Relaxed structures from a DFT study of Sn on N's site at the inversion domain boundary of the type IDB* on (10-10) in AlN (P63mc)

They can include metastable forms and reference structures, such as a clean host or a free molecule. Learned potentials proposed many of the starting structures, and made any amorphous part.

A guest at one site (Al168N167Sn, charge -1), relaxed in r2SCAN:
336
Lattice="9.3213 0 0 0 9.9579 0 0 0 37.7299" pbc="T T T"
N 0.004 2.996 0.829
N 3.102 2.996 0.829
N 6.214 3.002 0.817
Al 0 4.894 0.836
Al 3.105 4.894 0.836
Al 6.214 4.894 0.825
N 3.107 7.975 0.813
N 6.214 7.975 0.789
N 9.32 7.975 0.813
Al 0.004 9.877 0.822
Al 3.102 9.877 0.822
Al 6.214 9.874 0.774
N 1.553 0.5 1.713
N 4.678 0.515 1.653
N 7.749 0.515 1.653
Al 1.553 2.395 1.746
Al 4.662 2.412 1.729
Al 7.766 2.412 1.729
N 1.553 5.483 1.717
N 4.665 5.481 1.712
N 7.762 5.481 1.712
Al 1.553 7.387 1.72
Al 4.669 7.377 1.698
Al 7.758 7.377 1.698
Al 4.701 9.874 3.428
Al 7.726 9.874 3.428
N 1.553 2.971 3.534
N 4.665 2.995 3.516
N 7.762 2.995 3.516
Al 1.553 4.868 3.522
Al 4.669 4.886 3.525
Al 7.759 4.886 3.525
N 1.553 7.977 3.501
N 4.681 7.975 3.465
N 7.747 7.975 3.465
Al 1.553 9.882 3.543
N 3.188 0.512 4.296
N 9.239 0.512 4.296
Al 3.125 7.342 4.346
Al 9.302 7.342 4.346
N 6.214 0.502 4.384
Al 6.214 2.411 4.426
N 3.108 5.47 4.374
N 6.214 5.491 4.43
N 9.32 5.47 4.374
Al 6.214 7.386 4.406
Al 3.11 2.414 4.463
Al 9.317 2.414 4.463
Al 3.437 9.735 6.014
Al 8.991 9.735 6.014
N 3.228 7.843 6.11
N 9.199 7.843 6.11
N 6.214 3.022 6.214
N 3.141 3.14 6.219
N 9.287 3.14 6.219
Al 3.126 5.016 6.231
Al 9.302 5.016 6.231
N 6.214 8.007 6.193
Al 6.214 9.899 6.216
Al 6.214 4.897 6.251
N 4.75 0.542 7.094
N 7.677 0.542 7.094
Al 4.646 2.459 7.098
Al 7.782 2.459 7.098
N 1.553 5.536 7.123
Al 4.701 7.387 7.098
Al 7.727 7.387 7.098
Al 1.553 7.614 7.107
Sn 1.553 0.297 7.226
Al 1.553 2.733 7.188
N 4.694 5.497 7.151
N 7.733 5.497 7.151
Al 4.629 0.645 8.996
Al 7.798 0.645 8.996
N 4.648 2.573 8.997
N 7.78 2.573 8.997
Al 1.553 5.631 9.012
Al 4.669 5.655 9.022
Al 7.758 5.655 9.022
N 4.657 7.585 8.989
N 7.77 7.585 8.989
N 1.553 7.504 9.058
N 1.553 2.766 9.152
Al 1.553 0.86 9.457
N 6.214 0.097 9.891
Al 6.214 3.15 9.853
Al 3.154 3.227 9.929
Al 9.273 3.227 9.929
N 3.138 5.097 9.918
N 6.214 5.054 9.902
N 9.289 5.097 9.918
Al 0.016 8.175 9.876
Al 3.09 8.175 9.876
Al 6.214 8.171 9.859
N 3.167 0.108 10.071
N 9.26 0.108 10.071
Al 6.214 0.687 11.687
N 3.121 2.6 11.738
N 6.214 2.59 11.688
N 9.306 2.6 11.738
Al 3.11 5.691 11.696
Al 6.214 5.671 11.684
Al 9.317 5.691 11.696
N 3.111 7.579 11.708
N 6.214 7.57 11.679
N 9.316 7.579 11.708
Al 3.155 0.701 11.807
Al 9.272 0.701 11.807
N 1.553 0.114 12.642
Al 1.553 3.192 12.594
Al 4.676 3.188 12.6
Al 7.752 3.188 12.6
N 1.553 5.089 12.594
N 4.666 5.086 12.601
N 7.761 5.086 12.601
Al 1.553 8.166 12.585
Al 4.667 8.158 12.585
Al 7.76 8.158 12.585
N 4.699 0.096 12.657
N 7.728 0.096 12.657
Al 1.553 0.696 14.414
Al 4.677 0.692 14.419
Al 7.75 0.692 14.419
N 1.553 2.595 14.404
N 4.667 2.592 14.406
N 7.76 2.592 14.406
Al 1.553 5.673 14.378
Al 4.663 5.672 14.382
Al 7.765 5.672 14.382
N 1.553 7.571 14.394
N 4.664 7.567 14.395
N 7.763 7.567 14.395
N 3.111 0.1 15.302
N 6.214 0.094 15.326
N 9.316 0.1 15.302
Al 3.109 3.182 15.281
Al 6.214 3.184 15.292
Al 9.319 3.182 15.281
N -0.001 5.08 15.284
N 3.107 5.08 15.284
N 6.214 5.079 15.291
Al 3.108 8.157 15.275
Al 6.214 8.155 15.284
Al 9.319 8.157 15.275
Al 3.108 0.686 17.081
Al 6.214 0.686 17.094
Al 9.319 0.686 17.081
N 3.108 2.585 17.082
N 6.214 2.585 17.09
N 9.32 2.585 17.082
Al -0.001 5.665 17.066
Al 3.107 5.665 17.066
Al 6.214 5.665 17.072
N 3.107 7.563 17.078
N 6.214 7.561 17.084
N 9.32 7.563 17.078
N 1.553 0.092 17.976
N 4.658 0.091 17.983
N 7.769 0.091 17.983
Al 1.553 3.173 17.964
Al 4.659 3.174 17.968
Al 7.769 3.174 17.968
N 1.553 5.071 17.968
N 4.659 5.071 17.97
N 7.769 5.071 17.97
Al 1.553 8.151 17.961
Al 4.659 8.15 17.965
Al 7.768 8.15 17.965
Al 1.553 0.677 19.758
Al 4.659 0.677 19.762
Al 7.768 0.677 19.762
N 1.553 2.576 19.761
N 4.66 2.576 19.764
N 7.768 2.576 19.764
Al 1.553 5.656 19.752
Al 4.66 5.656 19.754
Al 7.768 5.656 19.754
N 1.553 7.554 19.759
N 4.66 7.554 19.762
N 7.768 7.554 19.762
Al 0 3.164 20.647
Al 3.106 3.164 20.647
Al 6.214 3.164 20.647
N 0 5.062 20.65
N 3.106 5.062 20.65
N 6.214 5.062 20.65
Al 0 8.142 20.646
Al 3.106 8.142 20.646
Al 6.214 8.142 20.646
N 0.001 0.082 20.655
N 3.105 0.082 20.655
N 6.214 0.083 20.655
Al 0 0.666 22.441
Al 3.106 0.666 22.441
Al 6.214 0.666 22.441
N 0 2.565 22.441
N 3.106 2.565 22.441
N 6.214 2.565 22.441
Al 0 5.645 22.438
Al 3.106 5.645 22.438
Al 6.214 5.645 22.438
N 0 7.544 22.44
N 3.106 7.544 22.44
N 6.214 7.544 22.44
N 1.553 0.072 23.332
N 4.66 0.072 23.332
N 7.768 0.072 23.332
Al 1.553 3.156 23.324
Al 4.66 3.156 23.323
Al 7.767 3.156 23.323
N 1.553 5.052 23.33
N 4.66 5.052 23.33
N 7.767 5.052 23.33
Al 1.553 8.134 23.323
Al 4.66 8.134 23.323
Al 7.767 8.134 23.323
Al 1.553 0.659 25.127
Al 4.66 0.658 25.127
Al 7.767 0.658 25.127
N 1.553 2.547 25.116
N 4.66 2.547 25.115
N 7.767 2.547 25.115
Al 1.553 5.637 25.126
Al 4.66 5.637 25.126
Al 7.767 5.637 25.126
N 1.553 7.526 25.115
N 4.66 7.526 25.115
N 7.767 7.526 25.115
N -0.001 0.071 25.984
N 3.107 0.071 25.984
N 6.214 0.071 25.984
Al -0.001 3.13 25.978
Al 3.107 3.13 25.978
Al 6.214 3.13 25.978
N -0.001 5.05 25.984
N 3.107 5.05 25.984
N 6.214 5.05 25.984
Al -0.001 8.109 25.977
Al 3.107 8.109 25.977
Al 6.214 8.109 25.977
N -0.001 3.023 27.853
N 3.107 3.023 27.853
N 6.214 3.023 27.853
Al -0.001 4.942 27.861
Al 3.107 4.942 27.861
Al 6.214 4.942 27.861
N -0.001 8.002 27.851
N 3.107 8.002 27.851
N 6.214 8.002 27.852
Al -0.001 9.921 27.861
Al 3.107 9.921 27.861
Al 6.214 9.921 27.861
N 1.553 0.547 28.72
N 4.66 0.547 28.721
N 7.767 0.547 28.72
Al 1.553 2.436 28.712
Al 4.66 2.436 28.713
Al 7.767 2.436 28.713
N 1.553 5.526 28.721
N 4.66 5.526 28.722
N 7.767 5.526 28.722
Al 1.553 7.414 28.711
Al 4.66 7.414 28.712
Al 7.767 7.414 28.712
N 1.553 3.022 30.506
N 4.66 3.022 30.507
N 7.767 3.022 30.507
Al 1.553 4.918 30.515
Al 4.66 4.918 30.516
Al 7.767 4.918 30.516
N 1.553 8.001 30.504
N 4.66 8.001 30.505
N 7.767 8.001 30.505
Al 1.553 9.897 30.513
Al 4.66 9.897 30.514
Al 7.767 9.897 30.514
N 0 0.53 31.393
N 3.106 0.53 31.393
N 6.214 0.53 31.394
Al 0 2.429 31.401
Al 3.106 2.429 31.401
Al 6.214 2.429 31.401
N 0 5.508 31.397
N 3.106 5.508 31.397
N 6.214 5.508 31.397
Al 0 7.408 31.398
Al 3.106 7.408 31.398
Al 6.214 7.408 31.398
N 0.001 3.013 33.186
N 3.106 3.013 33.186
N 6.214 3.012 33.188
Al 0 4.91 33.193
Al 3.106 4.91 33.193
Al 6.214 4.91 33.194
N 0.001 7.991 33.182
N 3.105 7.991 33.182
N 6.214 7.991 33.184
Al 0.001 9.89 33.187
Al 3.105 9.89 33.187
Al 6.214 9.89 33.189
N 1.553 0.521 34.072
N 4.657 0.521 34.067
N 7.77 0.521 34.067
Al 1.553 2.419 34.087
Al 4.659 2.419 34.085
Al 7.769 2.419 34.085
N 1.553 5.499 34.078
N 4.659 5.499 34.076
N 7.768 5.499 34.076
Al 1.553 7.397 34.082
Al 4.658 7.397 34.078
Al 7.769 7.397 34.078
N 1.553 3.005 35.87
N 4.657 3.005 35.868
N 7.77 3.005 35.868
Al 1.553 4.902 35.879
Al 4.658 4.901 35.875
Al 7.77 4.901 35.875
N 1.553 7.983 35.863
N 4.657 7.983 35.858
N 7.771 7.983 35.858
Al 1.553 9.882 35.869
Al 4.655 9.883 35.862
Al 7.773 9.883 35.862
N 0.002 0.513 36.75
N 3.104 0.513 36.75
N 6.214 0.517 36.721
Al 6.214 7.386 36.748
Al 0.001 2.411 36.776
Al 3.105 2.411 36.776
Al 6.214 2.414 36.766
N -0.001 5.49 36.761
N 3.107 5.49 36.761
N 6.214 5.489 36.752
Al 0 7.389 36.764
Al 3.106 7.389 36.764

A guest at one site (Al168N167Sn, charge -1), relaxed in r2SCAN:
336
Lattice="9.3213 0 0 0 9.9579 0 0 0 37.7299" pbc="T T T"
N 0.004 2.996 0.83
N 3.103 2.996 0.83
N 6.214 3.002 0.814
Al 0.001 4.893 0.842
Al 3.106 4.893 0.842
Al 6.214 4.893 0.831
N 0 7.975 0.82
N 3.107 7.975 0.82
N 6.214 7.972 0.8
Al 0.004 9.877 0.825
Al 3.103 9.877 0.825
Al 6.214 9.872 0.773
N 1.553 0.502 1.711
N 4.682 0.512 1.651
N 7.747 0.512 1.651
Al 1.553 2.398 1.749
Al 4.664 2.411 1.727
Al 7.764 2.411 1.727
N 1.553 5.482 1.726
N 4.665 5.481 1.719
N 7.763 5.481 1.719
Al 1.553 7.386 1.729
Al 4.667 7.375 1.71
Al 7.761 7.375 1.71
Al 4.708 9.871 3.426
Al 7.72 9.871 3.426
N 1.553 2.972 3.539
N 4.668 2.995 3.508
N 7.76 2.995 3.508
Al 1.553 4.871 3.534
Al 4.666 4.884 3.531
Al 7.762 4.884 3.531
N 1.553 7.983 3.509
N 4.678 7.971 3.482
N 7.75 7.971 3.482
Al 1.553 9.886 3.538
N 3.196 0.501 4.283
N 9.232 0.501 4.283
N 6.214 0.503 4.389
Al 6.214 2.416 4.428
N 0 5.489 4.385
N 3.107 5.489 4.385
N 6.214 5.484 4.437
Al 3.115 7.356 4.367
Al 6.214 7.378 4.412
Al 9.314 7.356 4.367
Al 3.117 2.406 4.463
Al 9.312 2.406 4.463
Al 3.436 9.754 6.017
Al 8.992 9.754 6.017
N 3.193 7.865 6.149
N 9.235 7.865 6.149
N 6.214 3.015 6.224
N 3.202 3.141 6.183
N 9.226 3.141 6.183
Al 3.159 5 6.224
Al 9.269 5 6.224
N 6.214 8.003 6.197
Al 6.214 9.893 6.217
Al 6.214 4.891 6.259
N 4.754 0.523 7.108
N 7.674 0.523 7.108
Sn 1.553 0.6 7.101
Al 4.648 2.445 7.097
Al 7.781 2.445 7.097
Al 4.696 7.398 7.11
Al 7.732 7.398 7.11
Al 1.553 3.089 7.219
N 1.553 5.127 7.197
N 4.699 5.515 7.156
N 7.729 5.515 7.156
Al 1.553 8.02 7.154
Al 4.631 0.643 9.002
Al 7.797 0.643 9.002
N 4.645 2.569 9.002
N 7.783 2.569 9.002
Al 1.553 5.624 8.989
Al 4.67 5.654 9.027
Al 7.758 5.654 9.027
N 1.553 7.515 8.995
N 4.66 7.585 8.998
N 7.768 7.585 8.998
N 1.553 2.762 9.198
Al 1.553 0.847 9.407
N 6.214 0.095 9.898
Al 6.214 3.145 9.855
Al 3.152 3.228 9.943
Al 9.276 3.228 9.943
N 3.137 5.107 9.923
N 6.214 5.05 9.905
N 9.292 5.107 9.923
Al 0.012 8.162 9.878
Al 3.095 8.162 9.878
Al 6.214 8.172 9.867
N 3.153 0.092 10.049
N 9.275 0.092 10.049
Al 6.214 0.685 11.691
N 3.127 2.593 11.747
N 6.214 2.587 11.693
N 9.301 2.593 11.747
Al 3.11 5.683 11.701
Al 6.214 5.664 11.687
Al 9.318 5.683 11.701
N 0.001 7.573 11.705
N 3.106 7.573 11.705
N 6.214 7.564 11.683
Al 3.149 0.695 11.791
Al 9.279 0.695 11.791
N 1.553 0.109 12.638
N 4.694 0.091 12.649
N 7.734 0.091 12.649
Al 1.553 3.183 12.595
Al 4.678 3.183 12.605
Al 7.751 3.183 12.605
N 1.553 5.082 12.599
N 4.667 5.082 12.605
N 7.762 5.082 12.605
Al 1.553 8.163 12.589
Al 4.666 8.153 12.585
Al 7.762 8.153 12.585
Al 1.553 0.692 14.412
Al 4.675 0.686 14.415
Al 7.753 0.686 14.415
N 1.553 2.59 14.406
N 4.669 2.587 14.41
N 7.76 2.587 14.41
Al 1.553 5.666 14.381
Al 4.663 5.667 14.386
Al 7.765 5.667 14.386
N 1.553 7.565 14.395
N 4.663 7.563 14.394
N 7.765 7.563 14.394
N 3.111 0.095 15.301
N 6.214 0.089 15.321
N 9.317 0.095 15.301
Al 3.109 3.176 15.282
Al 6.214 3.178 15.295
Al 9.319 3.176 15.282
N -0.001 5.074 15.287
N 3.108 5.074 15.287
N 6.214 5.075 15.294
Al 3.109 8.153 15.277
Al 6.214 8.15 15.283
Al 9.32 8.153 15.277
Al 3.108 0.681 17.081
Al 6.214 0.681 17.091
Al 9.32 0.681 17.081
N -0.001 2.58 17.084
N 3.108 2.58 17.084
N 6.214 2.58 17.092
Al 0 5.66 17.069
Al 3.107 5.66 17.069
Al 6.214 5.66 17.074
N -0.001 7.558 17.079
N 3.108 7.558 17.079
N 6.214 7.557 17.084
N 1.553 0.087 17.976
N 4.659 0.086 17.982
N 7.769 0.086 17.982
Al 1.553 3.168 17.966
Al 4.659 3.169 17.97
Al 7.769 3.169 17.97
N 1.553 5.067 17.97
N 4.659 5.067 17.972
N 7.769 5.067 17.972
Al 1.553 8.146 17.963
Al 4.66 8.146 17.966
Al 7.768 8.146 17.966
Al 1.553 0.672 19.759
Al 4.66 0.672 19.763
Al 7.769 0.672 19.763
N 1.553 2.571 19.763
N 4.66 2.571 19.766
N 7.768 2.571 19.766
Al 1.553 5.651 19.754
Al 4.66 5.651 19.756
Al 7.768 5.651 19.756
N 1.553 7.55 19.76
N 4.66 7.549 19.763
N 7.768 7.549 19.763
Al 0.001 3.16 20.649
Al 3.106 3.16 20.649
Al 6.214 3.16 20.649
Al 0 8.138 20.647
Al 3.107 8.138 20.647
Al 6.214 8.138 20.648
N 0.001 0.078 20.656
N 3.106 0.078 20.656
N 6.214 0.078 20.656
N 0.001 5.058 20.652
N 3.106 5.058 20.652
N 6.214 5.058 20.652
Al 0 0.662 22.442
Al 3.107 0.662 22.442
Al 6.214 0.662 22.442
N 0 2.561 22.443
N 3.107 2.561 22.443
N 6.214 2.561 22.443
Al 0 5.641 22.44
Al 3.107 5.641 22.44
Al 6.214 5.64 22.44
N 0 7.54 22.441
N 3.107 7.54 22.441
N 6.214 7.54 22.442
N 1.553 0.068 23.334
N 4.66 0.069 23.333
N 7.768 0.069 23.333
Al 1.553 3.152 23.326
Al 4.66 3.152 23.326
Al 7.768 3.152 23.326
N 1.553 5.048 23.332
N 4.66 5.048 23.332
N 7.768 5.048 23.332
Al 1.553 8.131 23.325
Al 4.66 8.131 23.325
Al 7.768 8.131 23.325
Al 1.553 0.655 25.129
Al 4.661 0.655 25.129
Al 7.768 0.655 25.129
N 1.554 2.543 25.118
N 4.661 2.543 25.117
N 7.768 2.543 25.117
Al 1.553 5.634 25.128
Al 4.661 5.634 25.128
Al 7.768 5.634 25.128
N 1.553 7.522 25.117
N 4.661 7.522 25.117
N 7.768 7.522 25.117
N 0 0.067 25.986
N 3.107 0.067 25.986
N 6.214 0.067 25.986
Al 0 3.127 25.98
Al 3.107 3.127 25.98
Al 6.214 3.127 25.98
N 0 5.046 25.987
N 3.107 5.046 25.987
N 6.214 5.046 25.987
Al 0 8.106 25.979
Al 3.107 8.106 25.979
Al 6.214 8.106 25.979
N 0 3.02 27.855
N 3.107 3.02 27.855
N 6.214 3.02 27.855
Al 0 4.939 27.864
Al 3.107 4.939 27.864
Al 6.214 4.939 27.864
N 0 7.998 27.854
N 3.107 7.998 27.854
N 6.214 7.998 27.854
Al 0 9.918 27.863
Al 3.107 9.918 27.863
Al 6.214 9.918 27.863
N 1.554 0.544 28.722
N 4.661 0.544 28.723
N 7.768 0.544 28.723
Al 1.554 2.433 28.715
Al 4.661 2.433 28.716
Al 7.768 2.433 28.716
N 1.554 5.523 28.724
N 4.661 5.523 28.725
N 7.768 5.523 28.725
Al 1.554 7.411 28.714
Al 4.661 7.411 28.715
Al 7.768 7.411 28.715
N 1.554 3.02 30.508
N 4.661 3.019 30.509
N 7.768 3.019 30.509
Al 1.554 4.915 30.519
Al 4.661 4.915 30.519
Al 7.768 4.915 30.519
N 1.554 7.998 30.507
N 4.661 7.998 30.508
N 7.768 7.998 30.508
Al 1.554 9.894 30.515
Al 4.661 9.894 30.517
Al 7.768 9.894 30.517
N 0.001 0.527 31.395
N 3.106 0.527 31.395
N 6.214 0.527 31.397
Al 0 2.427 31.403
Al 3.107 2.427 31.403
Al 6.214 2.427 31.404
N 0 5.506 31.4
N 3.107 5.506 31.4
N 6.214 5.506 31.401
Al 0 7.405 31.402
Al 3.107 7.405 31.402
Al 6.214 7.406 31.402
N 0.001 3.011 33.189
N 3.106 3.011 33.189
N 6.214 3.01 33.19
Al 0.001 4.909 33.197
Al 3.106 4.909 33.197
Al 6.214 4.908 33.197
N 0.001 7.989 33.186
N 3.106 7.989 33.186
N 6.214 7.989 33.188
Al 0.002 9.888 33.19
Al 3.105 9.888 33.19
Al 6.214 9.888 33.192
N 1.553 0.519 34.074
N 4.658 0.519 34.069
N 7.771 0.519 34.069
Al 1.553 2.418 34.09
Al 4.659 2.418 34.087
Al 7.769 2.418 34.087
N 1.553 5.497 34.082
N 4.66 5.497 34.08
N 7.769 5.497 34.08
Al 1.554 7.395 34.087
Al 4.659 7.395 34.084
Al 7.769 7.395 34.084
N 1.553 3.004 35.872
N 4.657 3.003 35.869
N 7.771 3.003 35.869
Al 1.553 4.901 35.883
Al 4.658 4.9 35.879
Al 7.77 4.9 35.879
N 1.554 7.981 35.868
N 4.657 7.981 35.864
N 7.771 7.981 35.864
Al 1.553 9.881 35.872
Al 4.655 9.881 35.864
Al 7.774 9.881 35.864
N 6.214 0.515 36.721
N 0.002 0.511 36.752
N 3.105 0.511 36.752
Al 0.002 2.41 36.778
Al 3.105 2.41 36.778
Al 6.214 2.412 36.766
N 0 5.489 36.767
N 3.107 5.489 36.767
N 6.214 5.489 36.757
Al 0.001 7.388 36.771
Al 3.106 7.388 36.771
Al 6.214 7.384 36.756

A guest at one site (Al168N167Sn, charge -1), relaxed in r2SCAN:
336
Lattice="9.3213 0 0 0 9.9579 0 0 0 37.7299" pbc="T T T"
N 0 3.051 0.792
N 3.137 3.055 0.784
N 6.184 3.055 0.784
Al 0 4.954 0.836
Al 3.114 4.951 0.838
Al 6.208 4.951 0.838
N 0 8.03 0.832
N 3.115 8.028 0.818
N 6.206 8.028 0.818
Al 0 9.929 0.834
Al 3.118 9.925 0.826
Al 6.203 9.925 0.826
N 1.567 0.569 1.693
N 4.661 0.562 1.733
N 7.755 0.569 1.693
Al 1.586 2.468 1.654
Al 4.661 2.467 1.744
Al 7.735 2.468 1.654
N 1.56 5.542 1.711
N 4.661 5.538 1.739
N 7.762 5.542 1.711
Al 1.563 7.434 1.728
Al 4.661 7.439 1.742
Al 7.758 7.434 1.728
N 1.598 3.057 3.4
N 7.723 3.057 3.4
N 4.661 3.045 3.537
Al 1.528 4.968 3.54
Al 7.793 4.968 3.54
N 4.661 8.033 3.524
N 1.612 8.06 3.493
N 7.709 8.06 3.493
Al 1.602 9.928 3.496
Al 4.661 9.944 3.547
Al 7.72 9.928 3.496
Al 4.661 4.937 3.553
Al 0 2.338 4.117
N 0 0.448 4.323
N 0 5.758 4.312
N 3.108 0.585 4.449
N 6.213 0.584 4.449
N 3.1 5.521 4.44
N 6.221 5.521 4.44
Al 3.116 7.423 4.433
Al 6.205 7.423 4.433
Al 0 7.622 4.362
Al 3.083 2.488 4.456
Al 6.238 2.488 4.456
Al 0 5.579 6.208
N 0 8.091 6.223
N 3.166 8.057 6.203
N 6.156 8.057 6.203
Al 3.161 9.905 6.24
Al 6.16 9.905 6.24
Al 0 0.154 6.253
N 3.19 3.055 6.276
N 6.131 3.055 6.276
Sn 0 3.211 6.301
Al 3.07 4.959 6.271
Al 6.251 4.959 6.271
N 4.661 5.514 7.122
N 1.633 5.793 7.122
N 7.688 5.793 7.122
Al 4.661 7.415 7.111
N 1.64 0.347 7.242
N 7.681 0.348 7.242
N 4.661 0.563 7.167
Al 4.661 2.481 7.163
Al 1.603 7.682 7.166
Al 7.718 7.682 7.166
Al 1.852 2.275 7.319
Al 7.469 2.275 7.319
Al 4.661 5.594 8.996
Al 1.555 5.682 8.973
Al 7.766 5.682 8.973
N 4.661 7.513 9.015
Al 1.574 0.511 9.122
Al 7.747 0.511 9.122
Al 4.661 0.624 9.051
N 4.661 2.548 9.061
N 1.556 7.609 9.078
N 7.765 7.609 9.078
N 1.635 2.407 9.176
N 7.686 2.407 9.176
Al 0 3.095 9.809
N 0 5.02 9.843
N 3.094 5.025 9.887
N 6.228 5.025 9.887
Al 0 8.11 9.946
Al 3.136 8.099 9.921
Al 6.185 8.099 9.921
N 0 0.017 9.974
N 3.154 0.01 9.968
N 6.167 0.01 9.968
Al 3.125 3.127 9.955
Al 6.196 3.127 9.955
Al 3.12 0.642 11.729
Al 6.201 0.642 11.729
Al 0 0.664 11.723
N 0 2.555 11.694
Al 0 5.59 11.661
Al 3.105 5.613 11.686
Al 6.216 5.613 11.686
N 0 7.489 11.727
N 3.114 7.504 11.722
N 6.207 7.504 11.722
N 3.126 2.54 11.755
N 6.195 2.54 11.755
N 1.554 0.047 12.611
N 4.661 0.041 12.636
N 7.767 0.047 12.611
Al 1.548 3.126 12.587
Al 4.661 3.134 12.632
Al 7.773 3.126 12.587
N 1.552 5.023 12.586
N 4.661 5.029 12.595
N 7.769 5.023 12.586
Al 1.554 8.1 12.592
Al 4.661 8.101 12.606
Al 7.767 8.1 12.592
Al 1.554 0.641 14.39
Al 4.661 0.641 14.405
Al 7.767 0.641 14.39
N 1.551 2.539 14.396
N 4.661 2.539 14.424
N 7.77 2.539 14.396
Al 1.552 5.618 14.369
Al 4.661 5.621 14.38
Al 7.77 5.618 14.369
N 1.555 7.517 14.395
N 4.661 7.516 14.406
N 7.766 7.517 14.395
N 0 0.049 15.289
N 3.104 0.049 15.296
N 6.217 0.049 15.296
Al 0 3.131 15.276
Al 3.101 3.132 15.283
Al 6.22 3.132 15.283
N 0 5.03 15.278
N 3.104 5.03 15.279
N 6.217 5.03 15.279
Al 0 8.108 15.275
Al 3.105 8.109 15.28
Al 6.216 8.109 15.28
Al 0 0.644 17.069
Al 3.105 0.644 17.073
Al 6.216 0.644 17.073
N 0 2.543 17.077
N 3.104 2.543 17.082
N 6.217 2.543 17.082
Al 0 5.623 17.061
Al 3.106 5.623 17.062
Al 6.215 5.623 17.062
N 0 7.521 17.075
N 3.106 7.521 17.079
N 6.215 7.521 17.079
N 1.552 0.053 17.97
N 4.661 0.054 17.97
N 7.769 0.053 17.97
Al 1.552 3.135 17.962
Al 4.661 3.135 17.96
Al 7.769 3.135 17.962
N 1.552 5.033 17.964
N 4.661 5.033 17.963
N 7.769 5.033 17.964
Al 1.552 8.113 17.96
Al 4.661 8.113 17.96
Al 7.769 8.113 17.96
Al 1.553 5.625 19.748
Al 4.661 5.625 19.747
Al 7.768 5.625 19.748
Al 1.553 0.646 19.752
Al 4.661 0.647 19.752
Al 7.768 0.646 19.752
N 1.553 2.545 19.758
N 4.661 2.545 19.757
N 7.768 2.545 19.758
N 1.553 7.524 19.757
N 4.661 7.524 19.757
N 7.768 7.524 19.757
N 0 0.056 20.649
N 3.107 0.056 20.647
N 6.214 0.056 20.647
Al 0 3.137 20.643
Al 3.107 3.137 20.642
Al 6.214 3.137 20.642
N 0 5.036 20.645
N 3.107 5.036 20.644
N 6.214 5.036 20.644
Al 0 8.116 20.642
Al 3.107 8.116 20.642
Al 6.214 8.116 20.642
Al 0 0.647 22.435
Al 3.107 0.647 22.434
Al 6.214 0.647 22.434
N 0 2.547 22.437
N 3.107 2.547 22.436
N 6.214 2.547 22.436
Al 0 5.626 22.433
Al 3.107 5.626 22.432
Al 6.214 5.626 22.432
N 0 7.525 22.437
N 3.107 7.525 22.436
N 6.214 7.525 22.436
N 1.554 0.058 23.326
N 4.661 0.058 23.326
N 7.768 0.058 23.326
Al 1.554 3.141 23.319
Al 4.661 3.141 23.319
Al 7.767 3.141 23.319
N 1.554 5.037 23.325
N 4.661 5.037 23.325
N 7.768 5.037 23.325
Al 1.554 8.12 23.32
Al 4.661 8.12 23.319
Al 7.768 8.12 23.32
Al 1.554 0.651 25.122
Al 4.661 0.651 25.122
Al 7.768 0.651 25.122
N 1.554 2.54 25.112
N 4.661 2.54 25.112
N 7.768 2.54 25.112
Al 1.554 5.63 25.121
Al 4.661 5.63 25.121
Al 7.768 5.63 25.121
N 1.554 7.519 25.113
N 4.661 7.519 25.113
N 7.768 7.519 25.113
N 0 0.067 25.979
N 3.107 0.067 25.979
N 6.214 0.067 25.979
Al 0 3.127 25.975
Al 3.107 3.127 25.975
Al 6.214 3.127 25.975
N 0 5.046 25.978
N 3.107 5.046 25.979
N 6.214 5.046 25.979
Al 0 8.105 25.976
Al 3.107 8.105 25.976
Al 6.214 8.105 25.976
N 0 3.028 27.849
N 3.107 3.028 27.849
N 6.214 3.028 27.849
Al 0 4.947 27.857
Al 3.107 4.947 27.857
Al 6.214 4.947 27.857
N 0 8.007 27.85
N 3.107 8.007 27.851
N 6.214 8.007 27.851
Al 0 9.926 27.857
Al 3.107 9.926 27.858
Al 6.214 9.926 27.858
N 1.553 0.555 28.716
N 4.661 0.555 28.716
N 7.768 0.555 28.716
Al 1.553 2.444 28.71
Al 4.661 2.444 28.71
Al 7.768 2.444 28.71
N 1.553 5.534 28.717
N 4.661 5.535 28.717
N 7.768 5.534 28.717
Al 1.553 7.423 28.712
Al 4.661 7.423 28.712
Al 7.768 7.423 28.712
N 1.552 3.039 30.501
N 4.661 3.039 30.501
N 7.769 3.039 30.501
Al 1.553 4.935 30.514
Al 4.661 4.935 30.514
Al 7.768 4.935 30.514
N 1.553 8.017 30.504
N 4.661 8.017 30.504
N 7.768 8.017 30.504
Al 1.553 9.913 30.513
Al 4.661 9.913 30.513
Al 7.768 9.913 30.513
N 0 0.55 31.394
N 3.106 0.55 31.392
N 6.215 0.55 31.392
Al 3.106 2.45 31.395
Al 6.215 2.45 31.395
Al 0 2.45 31.398
N 0 5.529 31.395
N 3.107 5.529 31.393
N 6.215 5.529 31.393
Al 0 7.429 31.402
Al 3.106 7.429 31.4
Al 6.215 7.429 31.4
N 0 3.042 33.181
N 3.105 3.042 33.176
N 6.216 3.042 33.176
Al 0 4.94 33.195
Al 3.106 4.94 33.192
Al 6.215 4.94 33.192
N 0 8.02 33.187
N 3.106 8.02 33.184
N 6.215 8.02 33.184
Al 0 9.918 33.193
Al 3.106 9.918 33.19
Al 6.215 9.918 33.19
N 1.554 0.553 34.074
N 4.661 0.552 34.067
N 7.767 0.553 34.074
Al 1.555 2.452 34.079
Al 4.661 2.451 34.069
Al 7.767 2.452 34.079
N 1.554 5.532 34.077
N 4.661 5.533 34.071
N 7.767 5.532 34.077
Al 1.553 7.431 34.089
Al 4.661 7.43 34.083
Al 7.768 7.431 34.089
N 4.661 3.048 35.839
N 1.557 3.045 35.857
N 7.764 3.045 35.857
Al 1.555 4.945 35.88
Al 4.661 4.945 35.873
Al 7.766 4.945 35.88
N 1.554 8.024 35.87
N 4.661 8.023 35.861
N 7.767 8.024 35.87
Al 1.555 9.922 35.877
Al 4.661 9.92 35.867
Al 7.766 9.922 35.877
Al 3.12 2.457 36.749
Al 6.202 2.457 36.749
N 0 0.556 36.755
N 3.113 0.557 36.752
N 6.208 0.557 36.752
Al 0 2.455 36.751
N 0 5.539 36.758
N 3.111 5.538 36.759
N 6.21 5.538 36.759
Al 0 7.437 36.778
Al 3.11 7.434 36.771
Al 6.211 7.434 36.771
